Relaxed structures from a DFT study of the reaction PH3(g) → PH2* + H* (dissociative adsorption) at the two atoms of one dimer (bare Ge and bare Ge) on clean Si0.75Ge0.25(001)-2×1, strained to the lattice of Si (−1.0%)

They can include metastable forms and reference structures, such as a clean host or a free molecule. Learned potentials proposed many of the starting structures, and made any amorphous part.

A slab (Ge29H35PSi83), relaxed in r2SCAN+rVV10 with the first 64 atoms held:
148
Lattice="15.3748 0 0 0 15.3748 0 0 0 25" pbc="T T F"
H 1.922 0.796 6.033
H 5.766 0.796 6.033
H 9.609 0.796 6.033
H 13.453 0.758 6
H 1.922 3.047 6.033
H 5.766 3.047 6.033
H 9.609 3.047 6.033
H 13.453 3.085 6
H 1.922 4.64 6.033
H 5.766 4.64 6.033
H 9.609 4.602 6
H 13.453 4.602 6
H 1.922 6.891 6.033
H 5.766 6.891 6.033
H 9.609 6.929 6
H 13.453 6.929 6
H 1.922 8.446 6
H 5.766 8.483 6.033
H 9.609 8.483 6.033
H 13.453 8.483 6.033
H 5.766 10.735 6.033
H 9.609 10.735 6.033
H 13.453 10.735 6.033
H 1.922 10.773 6
H 1.922 12.327 6.033
H 5.766 12.327 6.033
H 9.609 12.327 6.033
H 13.453 12.327 6.033
H 1.922 14.579 6.033
H 5.766 14.579 6.033
H 9.609 14.579 6.033
H 13.453 14.579 6.033
Si 1.922 1.922 7.009
Si 5.766 1.922 7.009
Si 9.609 1.922 7.009
Ge 13.453 1.922 7.009
Si 1.922 5.766 7.009
Si 5.766 5.766 7.009
Ge 9.609 5.766 7.009
Ge 13.453 5.766 7.009
Ge 1.922 9.609 7.009
Si 5.766 9.609 7.009
Si 9.609 9.609 7.009
Si 13.453 9.609 7.009
Si 1.922 13.453 7.009
Si 5.766 13.453 7.009
Si 9.609 13.453 7.009
Si 13.453 13.453 7.009
Si 0 1.922 8.391
Ge 3.844 1.922 8.391
Si 7.687 1.922 8.391
Si 11.531 1.922 8.391
Ge 0 5.766 8.391
Si 3.844 5.766 8.391
Si 7.687 5.766 8.391
Si 11.531 5.766 8.391
Si 0 9.609 8.391
Si 3.844 9.609 8.391
Si 7.687 9.609 8.391
Si 11.531 9.609 8.391
Ge 0 13.453 8.391
Ge 3.844 13.453 8.391
Si 7.687 13.453 8.391
Si 11.531 13.453 8.391
Si 7.607 3.848 9.739
Si 11.562 3.844 9.741
Si 7.656 11.527 9.743
Si 11.535 11.529 9.741
Si 7.673 0.002 9.76
Ge 11.591 0.001 9.795
Si 15.357 0.024 9.773
Si 15.321 3.815 9.771
Si 3.838 3.867 9.767
Si 0.019 7.716 9.764
Si 3.889 7.691 9.752
Ge 7.671 7.684 9.796
Ge 11.581 7.687 9.787
Si 3.839 11.509 9.761
Si 15.35 11.507 9.765
Ge 3.9 15.372 9.843
Si 1.886 3.838 11.048
Si 1.955 7.696 11.05
Si 9.592 11.515 11.034
Si 1.9 0.01 11.086
Si 9.602 0 11.075
Ge 9.576 3.846 11.054
Si 9.638 7.681 11.122
Si 1.906 11.53 11.059
Si 5.726 3.847 11.183
Si 13.427 3.806 11.203
Si 5.752 7.693 11.221
Ge 13.435 11.531 11.229
Ge 5.744 11.558 11.223
Si 13.513 0.01 11.253
Ge 13.531 7.709 11.272
Si 5.837 15.355 11.257
Si 1.905 1.926 12.391
Si 9.601 1.907 12.426
Si 1.901 5.767 12.364
Si 1.924 9.612 12.399
Si 9.635 9.616 12.415
Si 9.594 13.435 12.362
Si 1.922 13.458 12.393
Si 9.636 5.77 12.456
Ge 5.724 1.936 12.648
Si 13.431 1.921 12.641
Ge 5.721 5.761 12.643
Si 13.508 13.475 12.647
Ge 13.487 5.707 12.689
Ge 5.769 9.593 12.696
Si 13.47 9.633 12.713
Si 5.785 13.474 12.687
Si 3.672 1.838 13.907
Si 11.433 1.822 13.922
Si 3.667 5.848 13.89
Si 7.828 9.769 13.948
Si 0.117 13.342 13.936
Si 7.815 13.342 13.92
Si 3.748 13.592 13.91
Ge 11.463 13.555 13.924
Ge 7.76 2.035 14.018
Ge 0.065 2.058 13.978
Si 0.158 5.634 13.965
Ge 7.771 5.659 14.004
Si 11.456 5.852 13.976
Si 3.717 9.461 13.957
Si 11.456 9.499 13.957
Si 0.119 9.731 13.951
Si 10.59 3.839 14.716
Si 0.993 7.687 14.661
Ge 2.873 11.537 14.743
Si 10.538 11.508 14.676
Si 0.982 15.368 14.686
Si 8.702 15.358 14.671
Ge 8.686 7.737 14.812
Si 2.964 3.847 14.904
Si 10.918 0.025 15.409
Si 3.208 7.645 15.381
Si 0.576 11.542 15.433
Si 8.319 11.562 15.418
Ge 3.266 0.016 15.502
Si 0.622 3.879 15.524
Ge 11.069 7.688 15.576
Ge 8.331 3.845 15.65
H 5.494 3.861 16.818
P 4.083 3.862 16.902
H 3.833 4.966 17.738
H 3.834 2.771 17.756

A slab (Ge29H35PSi83), relaxed in r2SCAN+rVV10 with the first 64 atoms held:
148
Lattice="15.3748 0 0 0 15.3748 0 0 0 25" pbc="T T F"
H 1.922 0.796 6.033
H 5.766 0.796 6.033
H 9.609 0.796 6.033
H 13.453 0.758 6
H 1.922 3.047 6.033
H 5.766 3.047 6.033
H 9.609 3.047 6.033
H 13.453 3.085 6
H 1.922 4.64 6.033
H 5.766 4.64 6.033
H 9.609 4.602 6
H 13.453 4.602 6
H 1.922 6.891 6.033
H 5.766 6.891 6.033
H 9.609 6.929 6
H 13.453 6.929 6
H 1.922 8.446 6
H 5.766 8.483 6.033
H 9.609 8.483 6.033
H 13.453 8.483 6.033
H 5.766 10.735 6.033
H 9.609 10.735 6.033
H 13.453 10.735 6.033
H 1.922 10.773 6
H 1.922 12.327 6.033
H 5.766 12.327 6.033
H 9.609 12.327 6.033
H 13.453 12.327 6.033
H 1.922 14.579 6.033
H 5.766 14.579 6.033
H 9.609 14.579 6.033
H 13.453 14.579 6.033
Si 1.922 1.922 7.009
Si 5.766 1.922 7.009
Si 9.609 1.922 7.009
Ge 13.453 1.922 7.009
Si 1.922 5.766 7.009
Si 5.766 5.766 7.009
Ge 9.609 5.766 7.009
Ge 13.453 5.766 7.009
Ge 1.922 9.609 7.009
Si 5.766 9.609 7.009
Si 9.609 9.609 7.009
Si 13.453 9.609 7.009
Si 1.922 13.453 7.009
Si 5.766 13.453 7.009
Si 9.609 13.453 7.009
Si 13.453 13.453 7.009
Si 0 1.922 8.391
Ge 3.844 1.922 8.391
Si 7.687 1.922 8.391
Si 11.531 1.922 8.391
Ge 0 5.766 8.391
Si 3.844 5.766 8.391
Si 7.687 5.766 8.391
Si 11.531 5.766 8.391
Si 0 9.609 8.391
Si 3.844 9.609 8.391
Si 7.687 9.609 8.391
Si 11.531 9.609 8.391
Ge 0 13.453 8.391
Ge 3.844 13.453 8.391
Si 7.687 13.453 8.391
Si 11.531 13.453 8.391
Si 7.611 3.848 9.742
Si 11.562 3.841 9.738
Si 3.895 7.691 9.748
Si 7.661 11.528 9.744
Si 11.536 11.531 9.738
Si 7.675 0.001 9.76
Ge 11.585 0 9.796
Si 15.356 0.025 9.775
Si 15.32 3.816 9.776
Si 3.839 3.866 9.769
Si 0.018 7.714 9.765
Ge 7.673 7.684 9.795
Ge 11.578 7.687 9.784
Si 3.84 11.51 9.762
Si 15.345 11.507 9.766
Ge 3.907 15.372 9.84
Si 1.962 7.696 11.04
Si 9.6 11.515 11.034
Si 1.908 0.01 11.079
Si 1.887 3.84 11.057
Ge 9.584 3.843 11.054
Si 9.638 7.678 11.119
Si 1.901 11.532 11.056
Si 9.6 15.372 11.082
Si 5.725 3.848 11.186
Si 13.422 3.81 11.206
Si 5.752 7.691 11.219
Ge 13.43 11.53 11.23
Ge 5.745 11.559 11.221
Si 13.507 0.007 11.253
Ge 13.526 7.713 11.27
Si 5.839 15.356 11.259
Si 1.906 1.925 12.401
Si 9.593 1.905 12.43
Si 1.906 5.772 12.375
Si 9.628 5.764 12.443
Si 1.919 9.609 12.391
Si 9.629 9.619 12.401
Si 9.589 13.43 12.368
Si 1.919 13.461 12.391
Si 13.404 1.92 12.637
Ge 5.728 5.761 12.648
Si 13.493 13.474 12.648
Ge 5.728 1.937 12.651
Ge 13.453 5.715 12.692
Ge 5.773 9.592 12.691
Si 13.448 9.632 12.717
Si 5.785 13.475 12.687
Si 3.695 1.828 13.943
Si 11.417 1.825 13.933
Si 3.694 5.873 13.931
Si 3.714 9.466 13.942
Si 0.109 9.727 13.941
Si 7.848 9.752 13.911
Si 0.106 13.338 13.929
Si 7.809 13.339 13.929
Si 3.746 13.599 13.907
Ge 11.453 13.555 13.936
Ge 0.042 2.025 13.965
Ge 7.759 2.038 14.03
Si 0.135 5.654 13.953
Ge 7.799 5.656 13.969
Si 11.425 5.865 13.986
Si 11.431 9.488 13.962
Si 10.563 3.845 14.706
Si 2.824 3.852 14.672
Si 0.985 7.696 14.684
Ge 2.871 11.542 14.728
Si 10.526 11.503 14.673
Si 0.977 15.351 14.701
Si 8.695 15.357 14.681
Ge 8.546 7.741 14.999
Si 10.91 0.026 15.418
Si 3.209 7.673 15.41
Si 0.576 11.537 15.421
Si 8.303 11.54 15.401
Ge 3.265 0.005 15.535
Si 0.625 3.873 15.451
Ge 8.311 3.859 15.649
Ge 11.033 7.692 15.611
H 5.877 7.805 16.837
P 7.281 7.771 17.019
H 7.43 6.652 17.859
H 7.481 8.834 17.92

A slab (Ge29H35PSi83), relaxed in r2SCAN+rVV10 with the first 64 atoms held:
148
Lattice="15.3748 0 0 0 15.3748 0 0 0 25" pbc="T T F"
H 1.922 0.796 6.033
H 5.766 0.796 6.033
H 9.609 0.796 6.033
H 13.453 0.758 6
H 1.922 3.047 6.033
H 5.766 3.047 6.033
H 9.609 3.047 6.033
H 13.453 3.085 6
H 1.922 4.64 6.033
H 5.766 4.64 6.033
H 9.609 4.602 6
H 13.453 4.602 6
H 1.922 6.891 6.033
H 5.766 6.891 6.033
H 9.609 6.929 6
H 13.453 6.929 6
H 1.922 8.446 6
H 5.766 8.483 6.033
H 9.609 8.483 6.033
H 13.453 8.483 6.033
H 5.766 10.735 6.033
H 9.609 10.735 6.033
H 13.453 10.735 6.033
H 1.922 10.773 6
H 1.922 12.327 6.033
H 5.766 12.327 6.033
H 9.609 12.327 6.033
H 13.453 12.327 6.033
H 1.922 14.579 6.033
H 5.766 14.579 6.033
H 9.609 14.579 6.033
H 13.453 14.579 6.033
Si 1.922 1.922 7.009
Si 5.766 1.922 7.009
Si 9.609 1.922 7.009
Ge 13.453 1.922 7.009
Si 1.922 5.766 7.009
Si 5.766 5.766 7.009
Ge 9.609 5.766 7.009
Ge 13.453 5.766 7.009
Ge 1.922 9.609 7.009
Si 5.766 9.609 7.009
Si 9.609 9.609 7.009
Si 13.453 9.609 7.009
Si 1.922 13.453 7.009
Si 5.766 13.453 7.009
Si 9.609 13.453 7.009
Si 13.453 13.453 7.009
Si 0 1.922 8.391
Ge 3.844 1.922 8.391
Si 7.687 1.922 8.391
Si 11.531 1.922 8.391
Ge 0 5.766 8.391
Si 3.844 5.766 8.391
Si 7.687 5.766 8.391
Si 11.531 5.766 8.391
Si 0 9.609 8.391
Si 3.844 9.609 8.391
Si 7.687 9.609 8.391
Si 11.531 9.609 8.391
Ge 0 13.453 8.391
Ge 3.844 13.453 8.391
Si 7.687 13.453 8.391
Si 11.531 13.453 8.391
Si 7.612 3.849 9.742
Si 11.563 3.841 9.738
Si 3.895 7.691 9.749
Si 7.66 11.528 9.744
Si 11.536 11.531 9.737
Si 7.676 0.001 9.762
Ge 11.583 0 9.797
Si 15.356 0.025 9.775
Si 15.321 3.816 9.776
Si 3.841 3.867 9.769
Si 0.019 7.715 9.765
Ge 7.672 7.683 9.795
Ge 11.578 7.687 9.784
Si 3.84 11.51 9.762
Si 15.346 11.507 9.765
Ge 3.906 15.371 9.841
Si 1.963 7.696 11.042
Si 9.6 11.515 11.032
Si 1.907 0.011 11.079
Si 1.889 3.84 11.055
Ge 9.585 3.841 11.054
Si 9.637 7.677 11.119
Si 1.902 11.533 11.057
Si 9.599 15.372 11.087
Si 5.726 3.848 11.186
Si 13.423 3.811 11.206
Si 5.752 7.691 11.22
Ge 13.431 11.53 11.229
Ge 5.745 11.559 11.222
Si 13.506 0.008 11.253
Ge 13.527 7.712 11.269
Si 5.84 15.356 11.259
Si 1.908 1.926 12.4
Si 9.591 1.906 12.435
Si 1.907 5.771 12.376
Si 9.632 5.763 12.442
Si 1.919 9.61 12.393
Si 9.633 9.619 12.398
Si 9.59 13.427 12.372
Si 1.919 13.463 12.393
Si 13.404 1.921 12.638
Ge 5.73 5.762 12.648
Si 13.493 13.474 12.647
Ge 5.729 1.937 12.651
Ge 13.456 5.715 12.691
Ge 5.775 9.593 12.692
Si 13.45 9.632 12.714
Si 5.786 13.475 12.687
Si 3.695 1.828 13.942
Si 11.417 1.83 13.935
Si 3.694 5.874 13.931
Si 3.715 9.466 13.943
Si 0.108 9.724 13.942
Si 7.852 9.753 13.909
Si 0.105 13.335 13.932
Si 7.81 13.336 13.932
Si 3.747 13.6 13.909
Ge 11.455 13.556 13.939
Ge 0.044 2.024 13.962
Ge 7.756 2.041 14.036
Si 0.138 5.65 13.953
Ge 7.803 5.657 13.967
Si 11.429 5.867 13.985
Si 11.433 9.493 13.958
Si 10.561 3.85 14.709
Si 2.826 3.853 14.673
Si 0.987 7.693 14.684
Ge 2.871 11.542 14.73
Si 10.528 11.505 14.677
Si 0.976 15.348 14.701
Si 8.694 15.358 14.68
Ge 8.546 7.742 15.001
Si 10.908 0.029 15.415
Si 3.209 7.672 15.411
Si 0.573 11.534 15.424
Si 8.303 11.536 15.407
Ge 3.264 0.007 15.536
Si 0.629 3.87 15.452
Ge 11.036 7.698 15.608
Ge 8.309 3.866 15.655
P 7.272 7.811 17.043
H 6.309 6.796 17.19
H 6.489 8.965 17.224
H 7.938 7.738 18.283
